Relaxed structures from a DFT study of interstitial Li at the threading screw (c-type) dislocation in GaN (P63mc)

They can include metastable forms and reference structures, such as a clean host or a free molecule. Learned potentials proposed many of the starting structures, and made any amorphous part.

The defect in the dipole's cell (Ga336LiN336, charge -3), relaxed in r2SCAN:
673
Lattice="17.5781 -19.2567 2.5678 20.6375 19.2567 -2.5087 0 0 10.3674" pbc="T T T"
N 15.412 13.273 -1.386
N 16.976 10.527 -1.334
N 23.313 10.565 -1.301
N 24.901 13.324 -1.288
N 20.142 10.553 -1.238
N 18.56 13.309 -1.181
N 21.73 13.323 -1.156
N 23.307 16.088 -0.986
Ga 13.748 8.702 -0.914
Ga 26.522 8.722 -0.887
N 20.142 16.078 -0.94
Ga 15.356 11.44 -0.792
Ga 15.338 5.952 -0.656
Ga 24.908 5.994 -0.681
Ga 16.942 8.7 -0.679
Ga 23.325 8.731 -0.666
Ga 24.929 11.472 -0.729
Ga 20.133 8.718 -0.595
Ga 18.539 11.459 -0.612
Ga 21.733 11.471 -0.593
Ga 16.946 14.207 -0.562
Ga 18.534 5.964 -0.508
Ga 21.724 5.979 -0.513
Ga 20.136 14.211 -0.453
Ga 23.329 14.218 -0.505
Ga 23.305 3.239 -0.356
N 4.257 3.244 -0.252
Ga 16.942 3.215 -0.326
Ga 20.127 3.227 -0.281
Ga 18.547 16.956 -0.233
Ga 21.724 16.963 -0.219
Ga 12.194 0.464 0.026
Ga 15.37 0.467 -0.006
Ga 18.543 0.471 0.002
Ga 21.696 0.481 0.004
Ga 24.816 0.492 -0.022
N 32.86 3.238 0.008
N 7.495 3.234 0.05
N 9.265 0.383 0.231
Ga 2.646 2.289 0.234
Ga 23.367 -2.269 0.366
Ga 5.835 2.288 0.35
Ga 34.49 2.261 0.398
N 28.286 -3.162 0.499
Ga 13.819 -2.286 0.482
N 9.051 5.958 0.498
N 31.227 5.95 0.481
Ga 26.564 -2.263 0.6
Ga 31.318 2.358 0.726
N 29.574 3.172 0.655
N 10.618 8.708 0.695
N 29.657 8.726 0.736
Ga 24.97 -5.024 0.78
N 8.949 -3.153 0.776
N 10.736 3.223 0.798
N 7.432 -5.933 0.921
Ga 12.24 -5.027 0.909
Ga 10.633 -2.246 0.938
Ga 9.053 2.386 0.86
Ga 7.398 5.034 0.868
Ga 32.89 5.039 0.858
N 28.057 5.968 0.927
Li 29.607 0.547 1
N 12.221 5.951 0.97
N 13.791 8.702 1.042
Ga 10.649 -7.778 1.143
Ga 26.567 -7.778 1.08
Ga 8.985 7.784 1.148
N 26.484 8.733 1.069
Ga 28.158 -4.99 1.188
N 31.48 -3.242 1.157
N 15.397 11.433 1.161
N 24.9 11.496 1.226
N 5.82 -3.17 1.318
N 26.384 3.288 1.322
Ga 29.692 4.997 1.313
N 15.366 5.926 1.3
N 24.864 5.998 1.272
N 16.963 8.688 1.275
N 23.299 8.738 1.287
N 18.553 11.468 1.342
Ga 9.064 -4.99 1.364
N 13.797 3.141 1.439
Ga 10.582 5.029 1.386
N 18.541 5.939 1.446
N 21.71 5.961 1.44
N 20.131 8.714 1.359
N 21.722 11.487 1.361
N 16.98 14.227 1.393
Ga 7.48 -7.778 1.499
Ga 29.739 -7.788 1.452
N 34.56 -3.179 1.536
N 27.741 0.548 1.521
Ga 12.161 7.791 1.537
Ga 28.115 7.799 1.545
N 20.142 14.238 1.501
N 23.313 14.251 1.45
Ga 29.902 -2.267 1.636
N 16.959 3.171 1.63
N 23.279 3.204 1.598
Ga 31.362 -5.072 1.696
N 7.171 -0.378 1.664
N 20.126 3.187 1.673
Ga 13.753 10.542 1.65
Ga 26.524 10.564 1.718
N 18.555 16.996 1.723
N 21.722 17.001 1.737
Ga 5.882 -5.036 1.787
N 4.186 -0.394 1.808
Ga 26.49 5.114 1.818
Ga 15.342 7.786 1.842
Ga 24.915 7.833 1.849
Ga 7.404 -2.258 1.89
N 1.072 -0.413 1.857
N 33.139 -0.366 1.858
N 36.176 -0.415 1.924
N 15.397 0.395 1.95
N 24.83 0.424 1.927
Ga 27.93 2.324 1.876
Ga 13.746 5.029 1.869
Ga 16.952 10.526 1.899
Ga 23.329 10.569 1.93
Ga 15.376 13.249 1.851
Ga 24.933 13.317 1.941
N 12.243 0.284 1.983
N 18.555 0.421 1.957
N 21.706 0.431 1.959
Ga 18.54 7.793 2
Ga 21.73 7.812 2.002
Ga 20.137 10.552 1.992
Ga 18.543 13.292 2.049
Ga 12.225 2.219 2.055
Ga 16.94 5.045 2.098
Ga 23.318 5.072 2.076
Ga 21.735 13.306 2.075
Ga 4.262 -2.282 2.191
Ga 32.949 -2.263 2.162
N 30.317 -0.525 2.169
Ga 24.883 2.322 2.248
N 2.638 2.353 2.19
Ga 20.132 5.055 2.16
Ga 23.33 16.056 2.242
N 15.424 -16.023 2.313
N 18.628 -16.018 2.253
N 17.002 -2.339 2.276
N 20.184 -2.329 2.255
N 23.371 -2.329 2.324
Ga 8.812 0.347 2.307
Ga 15.37 2.289 2.318
N 5.812 2.38 2.299
Ga 20.133 16.043 2.289
N 13.83 -2.367 2.434
Ga 18.545 2.302 2.394
Ga 21.72 2.312 2.385
N 34.501 2.36 2.359
N 17.014 -13.285 2.506
N 20.22 -13.281 2.511
N 18.603 -5.075 2.482
N 21.796 -5.069 2.528
N 18.611 -10.548 2.607
N 17.009 -7.815 2.63
N 20.208 -7.809 2.615
N 15.412 -5.086 2.584
N 26.592 -2.33 2.568
Ga 2.634 0.463 2.594
Ga 5.734 0.475 2.585
N 13.808 -13.282 2.657
N 23.428 -13.286 2.688
N 15.408 -10.551 2.686
N 21.815 -10.545 2.683
N 24.99 -5.057 2.734
Ga 16.983 -0.455 2.7
Ga 20.142 -0.447 2.697
Ga 23.296 -0.436 2.712
Ga 26.499 -0.379 2.655
Ga 34.632 0.458 2.708
Ga 37.723 0.458 2.676
N 31.317 2.421 2.67
Ga 17.036 -16.973 2.808
N 13.809 -7.822 2.797
N 23.406 -7.803 2.754
Ga 13.835 -0.464 2.757
Ga 31.686 0.535 2.781
N 8.961 2.269 2.814
N 7.426 5.064 2.821
N 32.872 5.1 2.811
N 25.013 -10.551 2.914
N 12.199 -10.547 2.913
N 12.229 -5.096 2.861
N 10.677 -2.426 2.897
N 26.591 -7.81 3.035
Ga 18.6 -3.204 2.975
Ga 21.779 -3.195 3.005
Ga 4.216 3.216 2.976
Ga 15.43 -14.224 3.131
Ga 18.618 -14.219 3.062
Ga 21.8 -14.219 3.146
N 10.609 -7.778 3.1
N 28.17 -5.093 3.141
Ga 15.434 -3.215 3.067
Ga 10.718 -0.538 3.111
N 9.031 7.774 3.106
Ga 17.021 -11.47 3.24
Ga 20.205 -11.464 3.241
Ga 17.021 -5.964 3.204
Ga 20.199 -5.954 3.18
Ga 24.97 -3.161 3.163
Ga 15.43 -8.721 3.344
Ga 18.612 -8.713 3.257
Ga 21.793 -8.707 3.323
Ga 23.378 -5.943 3.307
N 9.01 -4.998 3.325
Ga 7.383 3.183 3.265
Ga 32.932 3.229 3.257
N 10.629 4.981 3.347
N 29.642 5.019 3.272
Ga 13.833 -11.467 3.391
Ga 23.385 -11.467 3.401
N 29.783 -7.797 3.408
Ga 13.848 -5.979 3.385
Ga 12.298 -3.244 3.365
Ga 24.967 -8.714 3.537
N 7.435 -7.759 3.457
N 12.204 7.76 3.495
N 28.07 7.788 3.503
Ga 12.236 -8.714 3.572
Ga 26.534 -5.963 3.602
N 31.43 -5.115 3.644
N 29.851 -2.628 3.553
N 13.79 10.535 3.606
Ga 10.647 -11.481 3.684
Ga 10.654 -5.94 3.728
N 5.847 -4.984 3.746
Ga 28.119 -3.261 3.705
Ga 8.983 5.932 3.723
Ga 31.291 5.935 3.703
N 26.488 10.56 3.673
N 7.431 -2.175 3.85
N 27.959 2.277 3.811
N 13.795 4.99 3.827
N 26.453 5.061 3.773
N 15.375 7.769 3.798
N 24.889 7.813 3.803
N 15.382 13.302 3.804
Ga 9.064 -8.702 3.903
Ga 28.147 -8.709 3.87
Ga 29.657 3.177 3.865
Ga 10.572 8.706 3.923
N 16.967 10.538 3.852
N 20.138 10.556 3.946
N 23.311 10.567 3.884
N 24.898 13.326 3.896
Ga 29.739 -5.956 4.034
Ga 9.082 -3.17 3.981
Ga 29.805 -0.708 3.979
N 12.245 2.176 4
Ga 10.57 3.145 3.994
N 23.296 5.047 4.031
N 18.551 7.783 3.953
N 21.72 7.801 3.955
Ga 29.703 8.71 3.964
N 18.549 13.316 4.003
N 21.724 13.326 4.029
Ga 7.48 -5.936 4.149
N 32.975 -2.259 4.115
N 4.261 -2.235 4.147
N 16.962 5.016 4.052
N 20.132 5.031 4.114
N 24.857 2.291 4.203
Ga 12.153 5.938 4.197
Ga 28.114 5.956 4.159
N 20.123 16.085 4.245
N 23.299 16.091 4.199
N 15.379 2.247 4.271
N 18.548 2.266 4.348
N 21.712 2.277 4.339
Ga 13.748 8.706 4.269
Ga 26.524 8.721 4.297
Ga 31.384 -3.323 4.407
Ga 15.345 11.457 4.391
Ga 5.902 -3.179 4.544
N 2.663 0.503 4.546
N 5.859 0.536 4.517
Ga 15.339 5.954 4.528
Ga 24.913 5.993 4.506
Ga 16.938 8.706 4.505
Ga 23.325 8.731 4.519
Ga 24.928 11.473 4.455
N 26.397 -0.47 4.647
N 37.704 0.496 4.63
Ga 26.489 3.257 4.556
Ga 20.131 8.721 4.589
Ga 18.535 11.464 4.572
Ga 21.73 11.473 4.592
Ga 16.935 14.214 4.62
Ga 34.518 -3.221 4.75
N 13.771 -0.514 4.712
N 16.964 -0.493 4.654
N 20.138 -0.484 4.651
N 23.288 -0.483 4.664
N 31.375 0.465 4.73
N 34.542 0.487 4.664
Ga 13.74 3.201 4.663
Ga 18.535 5.966 4.676
Ga 21.725 5.981 4.67
Ga 20.129 14.215 4.732
Ga 23.326 14.22 4.68
N 17.04 -16.911 4.765
Ga 28.051 0.461 4.832
Ga 23.313 3.244 4.828
N 18.588 -3.23 4.929
Ga 7.513 -0.408 4.904
N 4.258 3.245 4.932
Ga 16.945 3.216 4.858
Ga 20.132 3.227 4.903
N 18.618 -14.168 5.017
N 15.387 -3.238 5.022
N 21.787 -3.226 4.962
Ga 4.273 -0.451 5.044
Ga 18.52 16.956 4.956
Ga 21.711 16.963 4.966
N 15.425 -14.166 5.085
N 21.809 -14.163 5.099
N 20.204 -5.965 5.134
N 24.993 -3.222 5.126
Ga 1.08 -0.463 5.092
Ga 32.93 -0.495 5.135
N 10.465 -0.411 5.091
Ga 24.873 0.513 5.125
N 17.013 -11.436 5.193
N 20.213 -11.434 5.194
N 18.609 -8.702 5.21
N 17.001 -5.97 5.157
Ga 36.121 -0.476 5.166
Ga 12.195 0.464 5.21
Ga 15.374 0.468 5.178
Ga 18.552 0.472 5.187
Ga 21.721 0.483 5.188
N 7.496 3.235 5.235
N 32.847 3.227 5.208
N 13.813 -11.434 5.345
N 15.406 -8.703 5.297
N 21.812 -8.703 5.276
N 13.792 -5.968 5.341
N 23.409 -5.964 5.264
N 12.163 -3.212 5.328
N 23.412 -11.446 5.355
N 9.264 0.383 5.416
Ga 2.647 2.29 5.419
Ga 15.457 -16.043 5.542
Ga 18.626 -16.043 5.484
N 12.199 -8.707 5.529
N 25.011 -8.716 5.494
Ga 16.997 -2.285 5.506
Ga 20.182 -2.279 5.483
Ga 5.836 2.288 5.534
N 10.609 -11.469 5.64
N 26.607 -5.961 5.564
Ga 23.367 -2.263 5.552
Ga 34.487 2.267 5.579
Ga 17.028 -13.294 5.737
Ga 20.205 -13.291 5.741
N 10.59 -5.942 5.687
Ga 18.604 -5.035 5.713
N 28.217 -3.187 5.676
Ga 13.82 -2.286 5.666
N 9.052 5.959 5.682
N 31.234 5.956 5.662
Ga 18.613 -10.541 5.838
N 28.195 -8.722 5.828
Ga 20.203 -7.785 5.846
Ga 15.421 -5.041 5.814
Ga 21.79 -5.027 5.758
Ga 26.544 -2.242 5.76
Ga 31.287 2.205 5.831
N 29.608 3.187 5.824
Ga 13.851 -13.289 5.89
Ga 23.384 -13.298 5.916
Ga 15.43 -10.543 5.918
Ga 21.796 -10.539 5.913
N 9.02 -8.706 5.859
Ga 17.018 -7.791 5.862
N 10.62 8.71 5.879
N 29.658 8.722 5.921
Ga 13.83 -7.795 6.027
Ga 23.387 -7.782 5.983
N 29.785 -5.948 5.994
Ga 24.971 -5.013 5.962
N 8.947 -3.153 5.96
Ga 9.053 2.386 6.044
N 10.736 3.223 5.982
Ga 32.881 5.017 6.041
Ga 12.238 -10.551 6.14
Ga 24.979 -10.549 6.144
N 7.431 -5.932 6.105
Ga 12.24 -5.027 6.093
Ga 10.632 -2.246 6.122
Ga 7.399 5.035 6.051
N 28.072 5.951 6.115
N 12.222 5.951 6.153
N 13.793 8.703 6.225
Ga 10.649 -7.777 6.327
Ga 26.562 -7.779 6.265
N 31.383 -3.167 6.343
Ga 8.986 7.785 6.332
N 26.488 8.724 6.252
N 15.393 11.444 6.343
Ga 28.136 -4.997 6.375
N 24.902 11.492 6.41
Ga 9.063 -4.99 6.548
N 5.816 -3.169 6.502
N 26.474 3.178 6.505
Ga 29.718 4.989 6.497
N 15.369 5.926 6.484
N 24.894 5.959 6.459
N 16.963 8.691 6.458
N 20.135 8.71 6.543
N 23.31 8.724 6.472
N 18.554 11.468 6.525
N 21.726 11.482 6.545
Ga 29.736 -7.78 6.631
N 13.8 3.14 6.623
Ga 10.582 5.029 6.57
N 18.546 5.937 6.63
N 21.722 5.952 6.625
N 16.982 14.232 6.574
N 23.314 14.25 6.634
Ga 7.479 -7.777 6.684
N 34.525 -3.167 6.71
Ga 29.718 -2.211 6.69
Ga 12.163 7.791 6.721
Ga 28.117 7.787 6.728
N 20.143 14.238 6.685
N 7.167 -0.377 6.848
N 28.224 0.347 6.833
N 16.965 3.169 6.814
N 23.316 3.185 6.785
Ga 13.756 10.541 6.835
Ga 31.323 -5.031 6.875
N 20.14 3.183 6.858
Ga 26.525 10.557 6.901
N 18.558 16.997 6.908
N 21.724 17.001 6.92
Ga 5.88 -5.035 6.971
N 1.042 -0.411 7.045
N 4.175 -0.393 6.993
Ga 28.115 2.283 6.981
Ga 26.523 5.05 6.991
Ga 15.344 7.786 7.026
Ga 24.927 7.809 7.031
Ga 15.372 13.263 7.031
Ga 7.401 -2.258 7.075
N 32.907 -0.381 7.098
N 36.094 -0.412 7.119
N 15.403 0.395 7.133
N 18.571 0.419 7.141
N 21.748 0.426 7.142
N 24.936 0.411 7.087
Ga 13.747 5.029 7.053
Ga 16.95 10.53 7.081
Ga 23.333 10.56 7.113
Ga 24.933 13.314 7.124
N 29.509 -0.294 7.209
N 12.246 0.284 7.167
Ga 12.227 2.219 7.239
Ga 18.541 7.793 7.183
Ga 21.734 7.806 7.185
Ga 20.139 10.549 7.176
Ga 18.544 13.292 7.233
Ga 16.943 5.044 7.282
Ga 20.138 5.052 7.344
Ga 23.331 5.058 7.261
Ga 21.737 13.303 7.258
N 18.629 -16.017 7.438
Ga 4.256 -2.282 7.376
N 20.195 -2.328 7.439
Ga 32.904 -2.297 7.359
Ga 24.928 2.305 7.445
N 2.63 2.352 7.374
Ga 23.331 16.055 7.426
N 15.427 -16.02 7.497
N 17.008 -2.339 7.46
N 23.398 -2.33 7.511
Ga 8.809 0.346 7.492
Ga 15.374 2.289 7.502
N 34.468 2.348 7.535
N 5.808 2.38 7.483
Ga 20.135 16.044 7.473
N 13.832 -2.367 7.617
Ga 18.553 2.301 7.578
Ga 21.738 2.308 7.569
N 17.014 -13.284 7.691
N 20.22 -13.28 7.695
N 18.607 -5.073 7.666
N 21.803 -5.066 7.712
N 26.632 -2.383 7.736
N 13.805 -13.286 7.845
N 18.612 -10.547 7.791
N 17.01 -7.814 7.814
N 20.21 -7.807 7.799
N 15.414 -5.086 7.767
Ga 26.52 -0.47 7.849
Ga 2.616 0.462 7.777
Ga 5.728 0.474 7.768
N 31.251 2.403 7.834
N 23.429 -13.285 7.873
N 15.408 -10.551 7.871
N 21.817 -10.544 7.867
N 23.409 -7.802 7.937
N 25 -5.058 7.917
Ga 13.838 -0.464 7.941
Ga 16.992 -0.454 7.883
Ga 20.164 -0.446 7.879
Ga 23.347 -0.437 7.894
Ga 34.506 0.446 7.885
Ga 31.37 0.524 7.907
Ga 37.675 0.454 7.859
Ga 17.037 -16.971 7.993
N 13.81 -7.821 7.98
N 12.229 -5.096 8.044
N 8.959 2.269 7.997
N 7.424 5.064 8.005
N 32.855 5.077 7.996
N 12.2 -10.545 8.097
N 25.015 -10.546 8.099
N 10.678 -2.426 8.081
Ga 18.618 -14.218 8.247
N 26.599 -7.798 8.221
Ga 18.607 -3.202 8.159
Ga 21.793 -3.19 8.19
Ga 4.211 3.214 8.159
Ga 15.43 -14.224 8.316
Ga 21.801 -14.217 8.33
N 10.609 -7.779 8.284
N 28.2 -5.074 8.336
Ga 15.437 -3.214 8.251
Ga 10.719 -0.537 8.293
N 9.031 7.773 8.29
Ga 17.021 -11.469 8.424
Ga 20.206 -11.463 8.425
Ga 18.613 -8.712 8.441
Ga 17.023 -5.963 8.387
Ga 20.203 -5.951 8.364
Ga 24.995 -3.169 8.366
Ga 7.381 3.182 8.448
Ga 32.885 3.192 8.409
Ga 15.43 -8.721 8.528
Ga 21.796 -8.706 8.506
Ga 23.385 -5.942 8.491
N 9.01 -4.999 8.508
Ga 12.299 -3.244 8.549
N 10.627 4.981 8.53
N 29.631 5.009 8.463
Ga 13.832 -11.471 8.576
Ga 23.387 -11.465 8.585
N 7.434 -7.762 8.641
N 29.787 -7.796 8.589
Ga 13.849 -5.979 8.568
Ga 24.973 -8.708 8.721
N 29.924 -2.477 8.654
N 12.204 7.759 8.678
N 28.068 7.789 8.685
Ga 12.237 -8.713 8.756
Ga 26.552 -5.949 8.791
N 31.418 -5.081 8.824
N 13.794 10.529 8.791
Ga 10.65 -11.482 8.868
Ga 10.654 -5.941 8.912
N 5.848 -4.986 8.929
Ga 28.198 -3.244 8.898
N 27.918 2.267 8.936
N 26.446 5.056 8.944
Ga 8.982 5.931 8.906
Ga 31.283 5.926 8.888
N 26.489 10.56 8.856
N 7.431 -2.176 9.033
N 13.794 4.99 9.01
N 15.376 7.767 8.981
N 24.89 7.811 8.984
Ga 9.064 -8.705 9.087
Ga 28.15 -8.708 9.054
Ga 29.623 3.168 9.069
N 18.553 7.78 9.135
N 21.722 7.798 9.138
Ga 10.572 8.704 9.107
Ga 29.702 8.709 9.147
Ga 29.752 -5.965 9.226
Ga 9.082 -3.17 9.165
Ga 29.6 -0.69 9.228
N 12.243 2.176 9.184
Ga 10.569 3.144 9.177
N 16.961 5.015 9.236
N 23.294 5.041 9.214
Ga 7.481 -5.938 9.332
N 32.994 -2.259 9.303
N 4.262 -2.235 9.331
N 20.131 5.03 9.296
Ga 28.104 5.958 9.337
N 24.848 2.27 9.397
Ga 12.152 5.937 9.381
N 15.377 2.247 9.455
N 18.544 2.265 9.531
N 21.703 2.275 9.521
Ga 31.389 -3.289 9.593
Ga 5.902 -3.18 9.727
N 2.661 0.503 9.728
N 5.858 0.535 9.7
Ga 26.473 3.267 9.739
N 26.234 -0.59 9.77
N 16.958 -0.495 9.836
N 20.121 -0.488 9.83
N 23.246 -0.492 9.839
N 34.516 0.497 9.823
N 37.696 0.496 9.809
Ga 13.738 3.201 9.846
N 17.023 -16.915 9.948
Ga 34.525 -3.22 9.949
N 13.769 -0.515 9.896
N 31.248 0.378 9.861
Ga 27.762 0.5 10.012
N 18.586 -3.232 10.113
N 21.785 -3.231 10.145
Ga 7.512 -0.408 10.087
N 18.613 -14.173 10.2
N 15.385 -3.24 10.206
Ga 4.271 -0.451 10.226
N 15.416 -14.178 10.271
N 21.807 -14.164 10.283
N 17 -5.972 10.341
N 20.203 -5.968 10.317
N 24.998 -3.24 10.325
Ga 1.075 -0.461 10.271
Ga 32.891 -0.477 10.288
Ga 36.102 -0.468 10.338
N 10.464 -0.412 10.273
N 17.01 -11.441 10.377
N 20.211 -11.437 10.377
N 18.608 -8.705 10.394
N 23.408 -5.97 10.447
N 13.808 -11.444 10.53
N 23.412 -11.446 10.539
N 15.404 -8.708 10.481
N 21.811 -8.706 10.46
N 13.792 -5.97 10.524
N 12.163 -3.213 10.511
Ga 15.433 -16.059 10.724
Ga 18.615 -16.048 10.667
N 12.198 -8.711 10.713
N 25.013 -8.714 10.678
N 26.619 -5.956 10.749
Ga 16.996 -2.286 10.689
Ga 20.18 -2.281 10.666
N 10.607 -11.476 10.826
Ga 17.02 -13.301 10.92
Ga 20.201 -13.294 10.924
N 10.59 -5.944 10.87
Ga 18.603 -5.037 10.896
Ga 21.789 -5.031 10.941
Ga 18.61 -10.544 11.022
N 9.02 -8.708 11.043
N 28.198 -8.724 11.011
Ga 17.016 -7.793 11.045
Ga 20.201 -7.788 11.03
Ga 15.42 -5.043 10.998
Ga 13.837 -13.304 11.068
Ga 23.382 -13.299 11.099
Ga 15.425 -10.549 11.1
Ga 21.794 -10.542 11.097
Ga 13.829 -7.797 11.211
Ga 23.386 -7.786 11.167
N 29.801 -5.958 11.183
Ga 12.235 -10.556 11.324
Ga 24.979 -10.549 11.327
